Relaxed structures from a DFT study of an O vacancy near the interface of amorphous ZrO2 on amorphous SiO2

They can include metastable forms and reference structures, such as a clean host or a free molecule. Learned potentials proposed many of the starting structures, and made any amorphous part.

A reaction's end (HO149Si35Zr40, charge +1), relaxed in r2SCAN:
225
Lattice="11 0 0 0 11 0 0 0 24.5741" pbc="T T T"
O 7.043 3.692 0.088
Zr 8.041 7.368 0.068
Si 8.001 2.369 0.188
Zr 3.265 10.766 0.247
O 0.741 8.674 0.475
O 1.201 3.288 0.557
O 7.043 1.25 0.941
Zr 4.322 7.583 0.906
O 9.317 2.804 1.072
Zr 10.613 4.674 1.148
O 6.24 8.002 1.226
O 1.563 0.285 1.301
Zr 10.768 10.317 1.27
O 8.715 5.842 1.431
O 9.022 8.72 1.395
Zr 7.255 10.088 1.487
O 3.955 0.87 1.895
O 3.34 9.238 1.949
O 9.058 0.146 2.032
Zr 2.233 2.152 2.099
O 0.611 5.948 2.327
O 4.18 3.348 2.497
O 3.433 6.682 2.502
Zr 5.675 1.95 2.728
O 0.239 1.64 3.031
O 7.393 3.021 2.991
O 0.207 9.14 2.986
O 5.824 10.796 2.959
Zr 9.278 1.931 3.136
Zr 7.85 5.01 3.121
O 9.808 4.18 3.238
Zr 1.682 7.695 3.264
O 7.531 9.141 3.324
Zr 9.343 8.296 3.444
O 1.71 3.641 3.45
O 5.914 5.46 3.64
Zr 3.703 10.471 3.555
Zr 3.892 5.014 3.684
O 2.585 1.074 3.998
O 8.304 6.644 4.301
O 8.199 0.623 4.415
Zr 0.349 5.067 4.389
O 10.909 7.168 4.514
O 2.729 8.805 4.585
O 5.404 1.721 4.693
O 2.181 6.04 4.672
Zr 6.7 10.127 4.896
Zr 1.141 2.062 5.055
O 9.985 2.396 5.258
O 4.696 10.219 5.284
O 3.873 3.89 5.412
O 9.228 9.105 5.376
O 7.575 4.404 5.496
O 6.168 8.202 5.522
O 0.292 0.213 5.691
Zr 6.527 6.22 5.671
O 4.473 6.319 5.662
O 1.248 3.932 5.896
Zr 9.221 0.402 6.143
O 10.15 5.349 6.122
Zr 4.16 8.408 6.243
Zr 4.476 2.196 6.414
Zr 9.834 7.368 6.353
Zr 9.01 3.679 6.635
O 2.423 1.627 6.735
Zr 2.773 5.209 6.67
O 7.319 10.669 6.783
O 8.019 6.762 7.12
O 0.493 8.143 7.232
O 8.392 1.862 7.262
Zr 0.919 10.193 7.258
O 2.835 9.724 7.445
O 4.902 0.559 7.642
O 3.218 7.042 7.623
O 5.922 2.887 7.73
O 9.896 10.409 7.865
O 3.419 3.726 8.049
O 5.121 8.784 8.025
O 1.251 5.566 8.1
O 0.067 3.043 8.186
O 5.792 5.761 8.247
Zr 6.799 0.963 8.324
O 8.8 4.241 8.624
Zr 1.886 2.28 8.659
O 1.041 0.425 8.867
Zr 1.661 7.467 8.905
Zr 7.782 6.065 9.056
Zr 4.01 10.388 9.092
Zr 10.849 4.679 9.332
O 9.808 6.572 9.296
Zr 5.095 4.034 9.374
Zr 4.884 7.389 9.447
O 3.442 1.372 9.679
O 8.472 1.145 9.76
O 3.172 8.542 9.799
O 0.428 8.967 9.79
O 6.08 10.495 9.766
O 6.926 7.635 9.927
Zr 10.166 10.805 9.863
O 3.784 5.778 10.092
O 6.009 2.238 10.229
O 6.866 4.658 10.335
O 1.365 3.559 10.502
O 1.06 6.272 10.606
Zr 8.026 2.961 10.651
O 9.068 9.299 10.787
O 9.823 3.878 11.047
Zr 10.4 7.666 11.047
Zr 7.051 9.367 11.155
O 10.903 0.955 11.316
O 3.979 3.643 11.28
O 5.08 8.354 11.454
O 3.899 10.65 11.458
Zr 4.426 1.707 11.559
Zr 2.606 5.124 11.629
H 2.032 0.82 11.971
O 8.904 6.637 11.993
Zr 0.146 2.724 12.065
O 2.304 1.626 12.448
Si 4.167 9.343 12.379
O 7.415 10.872 12.358
O 8.145 2.37 12.539
O 0.365 7.753 12.755
O 5.662 1.689 13.083
O 7.23 8.175 13.149
O 2.842 8.835 13.144
Si 7.208 1.214 13.218
O 3.441 6.016 13.206
O 1.072 4.226 13.257
Si 8.353 7.004 13.445
O 5.219 9.761 13.576
Si 1.456 1.431 14.084
O 1.463 10.817 14.135
O 7.704 5.769 14.252
Si 0.03 7.519 14.308
Si 6.174 8.698 14.325
O 9.651 4.059 14.428
O 9.425 7.718 14.439
Si 2.135 9.411 14.503
Si 4.3 6.101 14.573
Si 0.231 4.502 14.667
O 5.033 4.655 14.732
O 5.351 7.358 14.651
O 7.62 0.944 14.755
O 0.396 6.071 14.881
O 2.686 1.953 15.026
O 0.944 8.538 15.138
Si 8.38 4.699 15.273
O 7.101 9.418 15.438
O 3.278 9.511 15.624
O 7.184 3.753 15.846
Si 7.775 10.848 15.916
O 0.633 3.799 16.047
O 3.459 6.311 15.959
Si 5.566 3.883 16.064
O 4.903 2.418 16.285
O 9.331 10.853 16.398
Si 3.367 1.954 16.5
O 9.081 5.417 16.539
O 0.38 1.375 17.067
O 3.132 0.543 17.231
Si 3.407 9.965 17.163
O 7.001 0.275 17.262
O 5.052 4.757 17.349
Si 0.927 2.902 17.355
Si 4.19 6.144 17.408
O 2.538 2.957 17.477
Si 10.066 0.596 17.648
O 4.918 9.809 17.595
O 5.297 7.282 17.711
Si 8.94 5.674 18.126
O 2.502 9.035 18.114
Si 6.227 10.332 18.307
O 9.205 1.755 18.416
O 7.619 6.486 18.423
O 3.076 6.404 18.557
O 0.219 3.397 18.726
O 10.207 6.516 18.652
O 7.033 8.987 18.72
Si 6.458 7.475 18.817
O 10.386 10.504 18.796
O 8.76 4.281 18.909
Si 2.629 7.842 19.211
Si 9.715 3.047 19.265
O 5.933 0.187 19.632
O 1.203 7.647 19.877
Si 10.678 7.206 20.032
O 5.952 7.107 20.316
Si 9.859 10.153 20.293
O 3.67 8.329 20.371
O 9.838 8.543 20.417
O 8.375 10.715 20.598
Si 6.96 0.454 20.841
O 9.636 2.82 20.878
O 7.164 2.04 20.975
O 10.508 6.132 21.247
Si 4.732 7.521 21.299
O 10.868 10.875 21.343
Si 8.308 2.807 21.818
O 3.939 6.242 21.894
O 7.762 4.281 22.187
O 6.257 10.927 22.19
O 5.369 8.456 22.485
O 1.051 7.506 22.741
Si 0.393 0.33 22.792
O 0.963 1.865 22.79
Si 10.684 6.576 22.8
O 5.173 4.183 22.905
O 2.566 4.099 22.959
Si 3.853 5.117 23.072
O 1.688 10.282 23.128
O 8.502 2.024 23.243
Si 6.089 9.717 23.214
O 9.433 7.455 23.275
Si 6.667 4.599 23.351
Si 1.943 2.798 23.708
O 6.755 6.141 23.743
Si 1.578 8.672 23.693
O 10.798 5.364 23.88
O 10.385 0.033 23.994
O 7.484 9.358 23.967
O 3.157 8.627 24.062
O 3.073 1.793 24.308
O 3.888 5.906 24.48
O 5.237 10.239 24.516

A reaction's end (HO149Si35Zr40, charge +1), relaxed in r2SCAN:
225
Lattice="11 0 0 0 11 0 0 0 24.5741" pbc="T T T"
O 7.049 3.703 0.058
Zr 8.052 7.365 0.097
Si 8.011 2.385 0.172
Zr 3.278 10.776 0.221
O 1.224 3.282 0.543
O 0.765 8.698 0.489
O 7.046 1.264 0.914
Zr 4.337 7.6 0.896
O 9.322 2.809 1.067
Zr 10.621 4.656 1.149
O 6.257 8.002 1.237
O 1.579 0.304 1.258
Zr 10.778 10.349 1.278
O 8.728 5.843 1.449
O 9.035 8.733 1.4
Zr 7.259 10.094 1.486
O 3.96 0.883 1.874
O 3.346 9.249 1.922
O 9.047 0.155 2.02
Zr 2.234 2.149 2.093
O 0.636 5.931 2.307
O 4.18 3.364 2.497
O 3.449 6.696 2.486
Zr 5.677 1.962 2.701
O 5.824 10.805 2.942
O 0.225 1.579 3.006
O 7.392 3.035 2.975
O 0.219 9.165 2.982
Zr 9.274 1.927 3.137
O 9.821 4.169 3.237
Zr 7.873 5.015 3.152
Zr 1.678 7.695 3.231
O 7.538 9.158 3.329
O 1.662 3.598 3.442
Zr 9.354 8.321 3.443
Zr 3.707 10.47 3.533
O 5.939 5.494 3.638
Zr 3.937 5.045 3.68
O 2.575 1.057 3.972
O 8.33 6.67 4.323
O 8.201 0.629 4.415
Zr 0.373 5.056 4.375
O 10.929 7.167 4.477
O 2.744 8.791 4.546
O 2.202 6.029 4.649
O 5.42 1.719 4.667
Zr 6.687 10.151 4.891
Zr 1.137 2.036 5.045
O 9.997 2.376 5.244
O 4.681 10.23 5.274
O 3.889 3.893 5.385
O 9.261 9.123 5.373
O 7.599 4.422 5.478
O 6.16 8.214 5.5
Zr 6.546 6.244 5.686
O 4.49 6.314 5.657
O 0.304 0.2 5.757
O 1.267 3.915 5.888
O 10.171 5.342 6.091
Zr 9.222 0.389 6.151
Zr 4.14 8.404 6.209
Zr 9.841 7.356 6.317
Zr 4.505 2.204 6.391
Zr 9.032 3.673 6.627
O 2.454 1.638 6.694
Zr 2.78 5.199 6.654
O 7.309 10.684 6.768
O 8.04 6.787 7.123
O 0.48 8.099 7.243
O 8.422 1.858 7.282
Zr 0.863 10.15 7.332
O 2.807 9.74 7.436
O 4.914 0.58 7.631
O 3.185 7.047 7.574
O 5.96 2.896 7.702
O 9.837 10.388 7.897
O 3.458 3.722 8.022
O 5.111 8.772 7.984
O 0.052 3.04 8.149
O 1.262 5.527 8.112
O 5.821 5.779 8.238
Zr 6.811 0.982 8.335
Zr 1.88 2.292 8.569
O 8.839 4.296 8.565
O 0.971 0.47 8.887
Zr 1.675 7.429 8.914
Zr 4.017 10.369 9.05
Zr 7.803 6.067 9.055
Zr 5.138 4.022 9.345
Zr 10.833 4.656 9.336
O 9.818 6.559 9.344
Zr 4.921 7.401 9.43
O 3.388 1.326 9.625
O 6.091 10.456 9.705
O 8.446 1.136 9.818
O 3.192 8.527 9.78
O 0.422 8.961 9.765
O 6.957 7.655 9.92
Zr 10.147 10.832 9.903
O 3.778 5.825 10.057
O 5.982 2.209 10.212
O 6.915 4.629 10.318
O 1.429 3.557 10.418
O 1.068 6.258 10.613
Zr 7.975 2.908 10.802
O 9.071 9.334 10.877
O 9.858 3.716 11.04
Zr 10.4 7.676 11.049
Zr 7.045 9.407 11.143
O 4.026 3.667 11.161
O 3.912 10.593 11.429
O 10.743 0.904 11.462
Zr 4.254 1.668 11.486
O 5.122 8.329 11.454
Zr 2.645 5.119 11.577
Zr 0.36 2.658 11.985
O 8.904 6.65 12.022
O 7.105 10.993 12.325
O 2.414 1.882 12.44
Si 4.173 9.298 12.359
O 7.698 2.497 12.688
O 0.383 7.737 12.741
O 2.887 8.686 13.128
O 0.978 4.285 13.212
O 3.486 5.887 13.219
O 7.238 8.228 13.179
Si 6.851 1.248 13.307
O 5.263 1.653 13.28
Si 8.358 7.049 13.466
O 5.155 9.713 13.622
Si 1.731 1.435 13.915
O 2.01 10.873 14.15
H 4.005 1.981 14.335
O 7.701 5.832 14.304
Si 0.046 7.569 14.298
Si 6.136 8.66 14.347
O 9.443 7.772 14.441
O 9.631 4.11 14.473
Si 2.282 9.341 14.498
Si 0.212 4.564 14.637
Si 4.318 6.022 14.592
O 5.365 7.279 14.635
O 7.366 0.911 14.799
O 5.052 4.579 14.835
O 3.146 2.058 14.882
O 0.415 6.131 14.913
O 0.928 8.676 15.059
Si 8.396 4.774 15.322
O 7.011 9.379 15.508
O 3.36 9.241 15.699
O 0.696 3.787 15.963
O 7.236 3.828 15.973
O 3.46 6.261 15.965
Si 7.651 10.834 15.953
Si 5.629 3.917 16.206
O 9.224 10.9 16.376
O 5.029 2.419 16.496
Si 3.495 1.941 16.55
O 9.131 5.509 16.557
O 3.091 0.472 16.998
O 0.33 1.363 17.02
Si 3.375 9.89 17.171
O 6.912 0.261 17.317
Si 0.9 2.878 17.276
O 2.524 2.887 17.403
Si 4.177 6.182 17.426
O 5.049 4.795 17.451
Si 10 0.618 17.619
O 5.287 7.329 17.684
O 4.812 9.848 17.809
Si 8.951 5.737 18.141
O 2.398 9.071 18.149
O 9.175 1.801 18.39
O 7.604 6.518 18.41
Si 6.18 10.35 18.411
O 0.22 3.406 18.65
O 3.057 6.46 18.56
O 10.203 6.586 18.681
Si 6.433 7.489 18.82
O 6.999 9.006 18.786
O 10.319 10.529 18.772
O 8.78 4.333 18.904
Si 9.722 3.083 19.234
Si 2.596 7.879 19.244
O 5.921 0.232 19.719
O 1.198 7.657 19.95
Si 10.663 7.244 20.077
O 5.906 7.079 20.297
Si 9.848 10.194 20.295
O 3.664 8.372 20.373
O 9.833 8.588 20.447
O 8.373 10.757 20.626
O 9.663 2.856 20.847
Si 6.973 0.51 20.901
O 7.185 2.096 20.988
O 10.478 6.153 21.267
Si 4.719 7.547 21.298
O 10.881 10.919 21.317
Si 8.348 2.856 21.812
O 3.916 6.284 21.905
O 7.801 4.329 22.181
O 6.289 10.994 22.262
O 5.396 8.501 22.443
Si 0.401 0.338 22.783
O 0.974 1.873 22.78
Si 10.68 6.575 22.824
O 1.054 7.492 22.768
O 5.193 4.222 22.861
O 2.583 4.11 22.95
Si 3.863 5.136 23.066
O 1.688 10.278 23.106
O 8.545 2.062 23.229
Si 6.112 9.732 23.225
Si 6.683 4.628 23.331
O 9.445 7.468 23.307
Si 1.966 2.8 23.691
O 6.76 6.167 23.738
Si 1.585 8.676 23.696
O 10.787 5.344 23.878
O 10.394 0.033 23.982
O 3.171 8.631 24.037
O 7.501 9.356 23.971
O 3.107 1.79 24.256
O 3.91 5.91 24.481
O 5.25 10.216 24.534

A reaction's end (HO149Si35Zr40, charge +1), relaxed in r2SCAN:
225
Lattice="11 0 0 0 11 0 0 0 24.5741" pbc="T T T"
O 6.974 3.701 0.091
Zr 8.017 7.371 0.098
Si 7.956 2.395 0.186
Zr 3.236 10.798 0.207
O 1.173 3.282 0.549
O 0.693 8.707 0.474
O 7.006 1.27 0.943
Zr 4.31 7.632 0.88
O 9.28 2.825 1.057
Zr 10.602 4.679 1.155
O 1.557 0.308 1.267
O 6.231 8.025 1.254
Zr 10.748 10.361 1.28
O 8.71 5.849 1.439
O 9.002 8.736 1.411
Zr 7.234 10.097 1.5
O 3.942 0.899 1.858
O 3.299 9.253 1.934
O 9.025 0.17 2.029
Zr 2.217 2.165 2.08
O 0.627 5.958 2.314
O 4.178 3.382 2.491
O 3.452 6.72 2.486
Zr 5.667 1.976 2.687
O 5.8 10.815 2.946
O 0.218 1.605 3.001
O 7.381 3.048 2.984
O 0.209 9.176 2.98
Zr 9.268 1.948 3.133
Zr 7.863 5.031 3.145
O 9.816 4.189 3.236
Zr 1.684 7.719 3.229
O 1.655 3.616 3.433
O 7.537 9.195 3.357
Zr 9.346 8.338 3.459
Zr 3.697 10.486 3.525
O 5.943 5.521 3.628
Zr 3.955 5.072 3.667
O 2.584 1.087 3.967
O 8.33 6.686 4.313
O 8.209 0.656 4.429
Zr 0.38 5.078 4.375
O 10.942 7.19 4.494
O 2.216 6.048 4.648
O 2.74 8.815 4.563
O 5.454 1.72 4.671
Zr 6.679 10.199 4.903
Zr 1.149 2.075 5.033
O 10.004 2.414 5.243
O 4.669 10.264 5.278
O 3.91 3.898 5.371
O 9.282 9.137 5.392
O 7.585 4.445 5.47
O 6.17 8.25 5.505
O 4.507 6.337 5.635
O 0.31 0.237 5.705
Zr 6.572 6.278 5.705
O 1.294 3.934 5.883
O 10.18 5.357 6.088
Zr 9.238 0.412 6.157
Zr 4.16 8.434 6.202
Zr 9.893 7.391 6.336
Zr 4.536 2.213 6.377
Zr 9.021 3.703 6.601
Zr 2.828 5.225 6.634
O 2.467 1.621 6.702
O 7.339 10.702 6.783
O 8.087 6.819 7.117
O 0.527 8.2 7.229
O 8.452 1.884 7.292
Zr 0.935 10.252 7.288
O 2.838 9.717 7.471
O 4.936 0.607 7.647
O 3.301 7.052 7.61
O 5.997 2.913 7.679
O 9.926 10.447 7.908
O 3.496 3.751 8.018
O 1.289 5.62 8.018
O 5.163 8.85 7.96
O 0.149 3.054 8.182
O 5.908 5.797 8.189
Zr 6.841 1.002 8.35
O 8.916 4.326 8.547
Zr 1.968 2.306 8.583
O 1.073 0.474 8.912
Zr 1.727 7.526 8.854
Zr 7.876 6.094 9.06
Zr 4.056 10.412 9.088
Zr 5.218 4.03 9.332
Zr 10.924 4.714 9.274
O 9.9 6.62 9.285
Zr 4.996 7.45 9.358
O 3.473 1.388 9.66
O 6.126 10.499 9.742
O 8.508 1.136 9.802
O 7.016 7.706 9.848
O 3.255 8.546 9.785
O 0.496 8.991 9.832
Zr 10.234 10.832 9.922
O 3.93 5.834 10.042
O 6.068 2.245 10.199
O 6.98 4.653 10.294
O 1.506 3.638 10.454
O 1.169 6.29 10.503
Zr 8.073 2.92 10.747
O 9.161 9.312 10.869
O 9.939 3.811 10.994
Zr 10.474 7.641 11.041
Zr 7.124 9.4 11.136
O 4.094 3.699 11.174
O 10.789 1 11.441
O 5.176 8.357 11.397
O 3.928 10.632 11.43
Zr 2.773 5.213 11.5
Zr 4.308 1.721 11.56
O 8.879 6.617 11.877
Zr 0.386 2.765 11.962
Si 4.216 9.306 12.312
O 7.376 10.904 12.367
O 2.408 1.936 12.526
O 7.971 2.438 12.631
O 0.475 7.348 12.727
O 5.524 1.625 13.098
O 7.249 8.162 13.105
O 2.922 8.669 13.056
O 3.445 5.908 13.244
Si 7.083 1.214 13.256
Si 8.351 6.957 13.349
O 0.774 4.048 13.499
O 5.205 9.704 13.57
Si 1.927 1.381 13.982
H 0.46 1.66 13.995
O 2.037 10.813 14.108
O 7.684 5.734 14.165
Si 0.067 7.4 14.277
O 9.466 7.661 14.301
Si 6.177 8.632 14.288
Si 2.296 9.269 14.44
Si 4.307 6.036 14.609
O 5.383 7.271 14.593
O 7.487 0.92 14.791
O 4.994 4.579 14.831
O 9.538 4.07 14.858
Si 0.119 4.472 14.931
O 0.913 8.609 14.92
O 2.725 2.15 15.123
O 0.374 6.053 15.1
Si 8.237 4.851 15.421
O 7.077 9.351 15.422
O 3.332 9.157 15.666
Si 7.68 10.801 15.925
O 7.122 3.848 16.027
O 3.514 6.324 16.012
Si 5.51 3.85 16.192
O 0.652 3.765 16.27
O 4.951 2.344 16.401
O 9.232 10.83 16.415
Si 3.415 1.893 16.572
O 8.707 5.852 16.605
O 3.196 0.375 16.999
O 0.349 1.265 17.109
Si 3.393 9.802 17.145
O 6.846 0.175 17.251
Si 0.947 2.752 17.489
O 4.891 4.652 17.47
Si 4.248 6.148 17.461
Si 10.006 0.521 17.669
O 2.555 2.735 17.652
O 5.558 7.079 17.67
O 4.836 9.585 17.768
O 2.369 9.071 18.148
Si 8.915 5.742 18.201
Si 6.175 10.217 18.346
O 9.161 1.671 18.463
O 8.882 4.205 18.646
O 10.258 6.51 18.649
O 3.196 6.553 18.616
O 7.077 8.926 18.733
O 10.3 10.406 18.8
O 0.273 3.188 18.892
Si 6.507 7.419 18.938
O 7.726 6.415 19.01
Si 9.702 2.982 19.262
Si 2.589 7.921 19.276
O 5.889 0.097 19.657
O 1.189 7.605 19.934
Si 10.66 7.184 20.061
Si 9.801 10.116 20.318
O 5.783 7.194 20.357
O 3.552 8.468 20.478
O 9.816 8.511 20.474
O 8.319 10.674 20.646
Si 6.905 0.42 20.861
O 9.513 2.88 20.87
O 7.081 2.013 20.966
O 10.475 6.101 21.264
O 10.807 10.893 21.333
Si 4.601 7.599 21.364
Si 8.196 2.822 21.81
O 3.812 6.301 21.916
O 7.638 4.29 22.175
O 6.192 10.925 22.219
O 5.305 8.458 22.57
Si 0.336 0.349 22.783
O 0.905 1.885 22.77
Si 10.645 6.571 22.81
O 0.997 7.521 22.752
O 5.083 4.238 22.919
O 2.487 4.134 22.953
Si 3.76 5.164 23.083
O 1.631 10.302 23.109
O 8.427 2.046 23.233
O 9.383 7.436 23.282
Si 6.059 9.722 23.255
Si 6.582 4.626 23.369
Si 1.895 2.811 23.683
Si 1.524 8.699 23.689
O 6.697 6.16 23.789
O 10.775 5.364 23.89
O 10.342 0.062 23.997
O 3.106 8.667 24.049
O 7.467 9.369 23.978
O 3.047 1.808 24.245
O 3.806 5.949 24.492
O 5.216 10.23 24.567

A reaction's end (HO149Si35Zr40, charge +1), relaxed in r2SCAN:
225
Lattice="11 0 0 0 11 0 0 0 24.5741" pbc="T T T"
O 6.988 3.692 0.087
Zr 8.02 7.367 0.078
Si 7.96 2.381 0.186
Zr 3.24 10.79 0.214
O 1.172 3.281 0.545
O 0.694 8.697 0.468
O 7.011 1.262 0.95
Zr 4.307 7.616 0.877
O 9.284 2.817 1.056
Zr 10.601 4.678 1.152
O 6.228 8.014 1.233
O 1.558 0.299 1.279
Zr 10.75 10.35 1.276
O 8.705 5.852 1.441
O 9.002 8.731 1.399
Zr 7.236 10.093 1.491
O 3.946 0.893 1.864
O 3.311 9.248 1.937
O 9.03 0.16 2.032
Zr 2.22 2.162 2.08
O 0.621 5.955 2.315
O 4.176 3.376 2.493
O 3.446 6.707 2.485
Zr 5.667 1.971 2.7
O 0.219 1.622 3.002
O 7.382 3.045 2.988
O 0.205 9.163 2.977
O 5.809 10.811 2.95
Zr 9.267 1.945 3.131
Zr 7.859 5.029 3.143
O 9.812 4.188 3.234
Zr 1.684 7.713 3.236
O 7.528 9.168 3.341
O 1.667 3.623 3.439
Zr 9.343 8.322 3.445
Zr 3.702 10.484 3.528
O 5.936 5.503 3.644
Zr 3.938 5.059 3.674
O 2.584 1.084 3.971
O 8.328 6.671 4.322
O 8.202 0.648 4.423
Zr 0.368 5.078 4.376
O 10.932 7.185 4.495
O 2.733 8.816 4.568
O 5.428 1.725 4.676
O 2.204 6.048 4.651
Zr 6.695 10.168 4.9
Zr 1.149 2.081 5.032
O 9.996 2.418 5.253
O 4.689 10.239 5.268
O 3.888 3.898 5.382
O 9.261 9.131 5.378
O 7.586 4.431 5.493
O 6.181 8.228 5.524
O 4.496 6.327 5.646
O 0.299 0.236 5.659
Zr 6.558 6.253 5.713
O 1.27 3.942 5.89
Zr 9.235 0.422 6.148
O 10.173 5.36 6.101
Zr 4.164 8.421 6.208
Zr 9.869 7.387 6.332
Zr 4.511 2.214 6.388
Zr 9.026 3.704 6.626
Zr 2.803 5.221 6.647
O 2.449 1.633 6.708
O 7.344 10.69 6.787
O 8.075 6.797 7.132
O 0.515 8.181 7.221
Zr 0.948 10.23 7.219
O 8.43 1.885 7.284
O 2.853 9.717 7.423
O 4.929 0.59 7.631
O 3.267 7.054 7.608
O 5.969 2.909 7.696
O 9.952 10.455 7.876
O 3.467 3.748 8.026
O 5.15 8.839 7.981
O 1.278 5.598 8.061
O 0.126 3.046 8.218
O 5.878 5.801 8.206
Zr 6.826 0.99 8.337
Zr 1.942 2.291 8.623
O 8.883 4.29 8.603
O 1.132 0.418 8.85
Zr 1.697 7.509 8.866
Zr 7.856 6.099 9.077
Zr 4.01 10.413 9.068
Zr 5.184 4.05 9.337
Zr 10.91 4.706 9.325
O 9.879 6.605 9.308
Zr 4.961 7.453 9.389
O 3.49 1.402 9.656
O 8.522 1.14 9.785
O 3.219 8.56 9.776
O 0.478 8.98 9.821
O 6.084 10.527 9.765
O 6.988 7.702 9.876
Zr 10.256 10.826 9.885
O 3.883 5.829 10.045
O 6.08 2.253 10.195
O 6.944 4.669 10.309
O 1.48 3.626 10.508
O 1.139 6.299 10.548
Zr 8.097 2.952 10.681
O 9.145 9.331 10.842
O 9.913 3.858 11.045
Zr 10.457 7.666 11.062
Zr 7.108 9.413 11.137
O 4.089 3.683 11.196
O 10.996 1.02 11.288
O 5.133 8.395 11.41
Zr 4.449 1.699 11.508
Zr 2.724 5.197 11.518
O 3.881 10.67 11.458
O 8.884 6.638 11.912
Zr 0.31 2.775 12.052
Si 4.192 9.35 12.345
O 7.412 10.912 12.355
O 8.112 2.415 12.57
O 2.585 2.076 12.729
O 0.438 7.497 12.766
O 5.64 1.706 13.076
O 7.239 8.191 13.097
O 2.923 8.724 13.127
Si 7.184 1.244 13.231
O 3.43 5.972 13.214
H 2.941 2.782 13.297
O 0.927 4.208 13.436
Si 8.34 6.992 13.373
O 5.225 9.77 13.56
O 1.61 10.774 13.867
Si 1.444 1.356 14.085
O 7.647 5.775 14.175
Si 0.04 7.453 14.322
Si 6.181 8.689 14.28
O 9.432 7.694 14.35
Si 2.173 9.382 14.424
Si 4.289 6.106 14.58
O 5.359 7.345 14.588
O 9.555 4.108 14.661
O 7.586 0.948 14.766
Si 0.138 4.512 14.841
O 4.956 4.629 14.758
O 0.925 8.579 15.044
O 0.343 6.082 15.098
O 2.532 1.808 15.218
Si 8.247 4.806 15.341
O 7.104 9.39 15.403
O 3.226 9.564 15.625
O 7.101 3.794 15.889
Si 7.725 10.83 15.908
O 3.516 6.383 15.997
Si 5.485 3.849 16.088
O 0.572 3.765 16.192
O 4.848 2.37 16.259
O 9.268 10.822 16.422
Si 3.346 1.885 16.612
O 8.754 5.707 16.586
O 0.363 1.289 17.122
O 6.872 0.222 17.218
Si 3.394 9.909 17.188
O 3.258 0.49 17.39
Si 0.911 2.812 17.446
O 4.926 4.658 17.387
Si 4.265 6.146 17.434
O 2.519 2.882 17.586
O 4.885 9.577 17.634
Si 10.033 0.52 17.677
O 5.561 7.083 17.664
O 2.421 9.033 18.122
Si 8.916 5.684 18.19
Si 6.187 10.231 18.281
O 9.167 1.655 18.467
O 10.277 6.424 18.639
O 3.216 6.506 18.608
O 8.79 4.176 18.721
O 7.093 8.946 18.676
O 0.226 3.254 18.842
O 10.344 10.405 18.801
O 7.754 6.452 18.943
Si 6.527 7.442 18.907
Si 9.682 2.973 19.271
Si 2.613 7.882 19.253
O 5.892 0.081 19.613
O 1.201 7.576 19.893
Si 10.676 7.142 20.032
O 5.833 7.222 20.345
Si 9.815 10.085 20.304
O 9.83 8.476 20.426
O 3.569 8.434 20.458
O 8.325 10.636 20.615
Si 6.91 0.385 20.822
O 7.099 1.976 20.949
O 9.537 2.833 20.882
O 10.494 6.085 21.259
Si 4.63 7.581 21.347
O 10.805 10.854 21.343
Si 8.206 2.782 21.806
O 3.851 6.271 21.89
O 7.646 4.253 22.162
O 6.19 10.886 22.176
O 5.302 8.434 22.575
O 1.007 7.52 22.741
Si 0.341 0.337 22.781
O 0.911 1.873 22.766
Si 10.653 6.571 22.8
O 2.497 4.122 22.947
O 5.096 4.212 22.92
Si 3.776 5.146 23.069
O 1.64 10.297 23.113
O 8.424 2.015 23.236
Si 6.058 9.709 23.24
O 9.391 7.441 23.264
Si 6.598 4.604 23.356
Si 1.897 2.804 23.682
Si 1.529 8.693 23.686
O 6.723 6.141 23.761
O 10.776 5.371 23.892
O 10.348 0.059 23.999
O 7.466 9.364 23.968
O 3.11 8.66 24.054
O 3.044 1.803 24.258
O 3.817 5.941 24.473
O 5.22 10.24 24.547
